Relaxed surfaces of ThP2 (Pnma)

Miller indices refer to the conventional cell with roughly a = 7.0 Å, b = 3.9 Å, c = 9.5 Å. A slab's termination, or an adsorbate's site, needn't be the most stable one. Unless it was free, the lattice is the bulk crystal's, which may come from another functional.

A (102) slab (32 P and 16 Th atoms), relaxed in RPBE with the first 20 atoms held:
48
Lattice="7.7682 0 0 0 17.2949 0 0 0 23.6031" pbc="T T F"
Th 2.913 3.624 10.235
Th 6.797 3.624 10.235
P 0.971 14.581 10.466
P 4.855 14.581 10.466
P 0.971 1.48 10.946
P 4.855 1.48 10.946
P 0.971 5.43 11.516
P 4.855 5.43 11.516
P 2.913 7.931 11.778
P 6.797 7.931 11.778
P 0.971 9.364 11.825
P 4.855 9.364 11.825
P 2.913 11.865 12.087
P 6.797 11.865 12.087
P 2.913 15.814 12.657
P 6.797 15.814 12.657
P 2.913 2.714 13.137
P 6.797 2.714 13.137
Th 0.971 13.671 13.368
Th 4.855 13.671 13.368
P 4.857 4.693 7.899
P 2.966 5.763 8.293
P 6.746 5.765 8.3
P 4.823 1.308 8.758
P 2.904 9.791 8.809
P 6.808 9.795 8.819
P 2.914 14.11 9.194
P 6.804 14.096 9.211
Th 0.973 7.682 9.427
Th 4.854 7.652 9.441
Th 0.979 11.626 9.872
Th 4.849 11.619 9.872
Th 2.935 16.802 10.024
Th 6.774 16.792 9.986
Th 0.995 0.503 13.617
Th 4.833 0.493 13.579
Th 2.919 5.676 13.731
Th 6.789 5.669 13.731
Th 2.914 9.643 14.162
Th 6.795 9.613 14.176
P 0.964 3.199 14.392
P 4.854 3.185 14.409
P 0.96 7.5 14.785
P 4.864 7.504 14.794
P 2.946 15.987 14.845
P 1.022 11.53 15.303
P 4.802 11.532 15.31
P 2.911 12.602 15.705

A (102) slab with N added as an adsorbate (1 N, 32 P and 16 Th atoms), relaxed in RPBE with the first 28 atoms held:
49
Lattice="7.7682 0 0 0 17.2949 0 0 0 23.6031" pbc="T T F"
P 4.857 4.693 6.649
P 2.966 5.763 7.043
P 6.746 5.765 7.05
P 4.823 1.308 7.508
P 2.904 9.791 7.559
P 6.808 9.795 7.569
P 2.914 14.11 7.944
P 6.804 14.096 7.961
Th 0.973 7.682 8.177
Th 4.854 7.652 8.191
Th 0.979 11.626 8.622
Th 4.849 11.619 8.622
Th 6.774 16.792 8.736
Th 2.935 16.802 8.774
Th 2.913 3.624 8.985
Th 6.797 3.624 8.985
P 0.971 14.581 9.216
P 4.855 14.581 9.216
P 0.971 1.48 9.696
P 4.855 1.48 9.696
P 0.971 5.43 10.266
P 4.855 5.43 10.266
P 2.913 7.931 10.528
P 6.797 7.931 10.528
P 0.971 9.364 10.575
P 4.855 9.364 10.575
P 2.913 11.865 10.837
P 6.797 11.865 10.837
P 2.894 15.787 11.451
P 6.795 15.764 11.633
P 2.927 2.881 12.118
P 6.793 2.895 12.082
Th 1.048 13.578 12.147
Th 4.767 13.578 12.152
Th 0.936 0.543 12.494
Th 4.891 0.535 12.462
Th 2.922 5.729 12.517
Th 6.789 5.729 12.52
Th 2.913 9.644 12.925
Th 6.795 9.636 12.936
N 6.79 16.8 13.102
P 0.965 3.318 13.3
P 4.865 3.307 13.328
P 0.961 7.554 13.565
P 4.865 7.559 13.578
P 2.95 15.981 13.634
P 1.018 11.492 14.105
P 4.802 11.493 14.113
P 2.909 12.582 14.47

A (102) slab with N added as an adsorbate (1 N, 32 P and 16 Th atoms), relaxed in RPBE with the first 28 atoms held:
49
Lattice="7.7682 0 0 0 17.2949 0 0 0 23.6031" pbc="T T F"
P 4.857 4.693 6.649
P 2.966 5.763 7.043
P 6.746 5.765 7.05
P 4.823 1.308 7.508
P 2.904 9.791 7.559
P 6.808 9.795 7.569
P 2.914 14.11 7.944
P 6.804 14.096 7.961
Th 0.973 7.682 8.177
Th 4.854 7.652 8.191
Th 0.979 11.626 8.622
Th 4.849 11.619 8.622
Th 6.774 16.792 8.736
Th 2.935 16.802 8.774
Th 2.913 3.624 8.985
Th 6.797 3.624 8.985
P 0.971 14.581 9.216
P 4.855 14.581 9.216
P 0.971 1.48 9.696
P 4.855 1.48 9.696
P 0.971 5.43 10.266
P 4.855 5.43 10.266
P 2.913 7.931 10.528
P 6.797 7.931 10.528
P 0.971 9.364 10.575
P 4.855 9.364 10.575
P 2.913 11.865 10.837
P 6.797 11.865 10.837
P 2.907 15.725 11.388
P 6.785 15.886 11.84
P 2.919 2.936 12.02
P 6.785 2.852 12.148
Th 0.999 13.628 12.106
Th 4.823 13.617 12.111
Th 1.069 0.569 12.544
Th 4.733 0.556 12.541
Th 6.787 5.727 12.511
Th 2.917 5.762 12.521
Th 6.792 9.649 12.935
Th 2.911 9.675 12.917
P 4.802 3.343 13.312
P 1.005 3.351 13.288
P 0.953 7.57 13.563
P 4.867 7.572 13.573
P 2.922 15.804 13.694
N 2.915 0.229 13.886
P 1.018 11.534 14.081
P 4.802 11.53 14.091
P 2.91 12.615 14.434

A (102) slab (32 P and 16 Th atoms), relaxed in RPBE with the first 28 atoms held:
48
Lattice="7.7682 0 0 0 17.2949 0 0 0 23.6031" pbc="T T F"
P 4.857 4.693 6.649
P 2.966 5.763 7.043
P 6.746 5.765 7.05
P 4.823 1.308 7.508
P 2.904 9.791 7.559
P 6.808 9.795 7.569
P 2.914 14.11 7.944
P 6.804 14.096 7.961
Th 0.973 7.682 8.177
Th 4.854 7.652 8.191
Th 0.979 11.626 8.622
Th 4.849 11.619 8.622
Th 6.774 16.792 8.736
Th 2.935 16.802 8.774
Th 2.913 3.624 8.985
Th 6.797 3.624 8.985
P 0.971 14.581 9.216
P 4.855 14.581 9.216
P 0.971 1.48 9.696
P 4.855 1.48 9.696
P 0.971 5.43 10.266
P 4.855 5.43 10.266
P 2.913 7.931 10.528
P 6.797 7.931 10.528
P 0.971 9.364 10.575
P 4.855 9.364 10.575
P 2.913 11.865 10.837
P 6.797 11.865 10.837
P 2.882 15.819 11.469
P 6.792 15.888 11.812
P 2.921 2.905 12.096
Th 1.026 13.616 12.12
Th 4.783 13.622 12.122
P 6.782 2.867 12.171
Th 1.003 0.595 12.403
Th 4.807 0.58 12.361
Th 6.789 5.741 12.518
Th 2.917 5.758 12.523
Th 2.913 9.672 12.918
Th 6.794 9.661 12.93
P 0.991 3.292 13.346
P 4.822 3.274 13.379
P 0.956 7.563 13.566
P 4.866 7.566 13.575
P 2.947 16.089 13.649
P 1.019 11.527 14.09
P 4.8 11.532 14.093
P 2.908 12.62 14.458
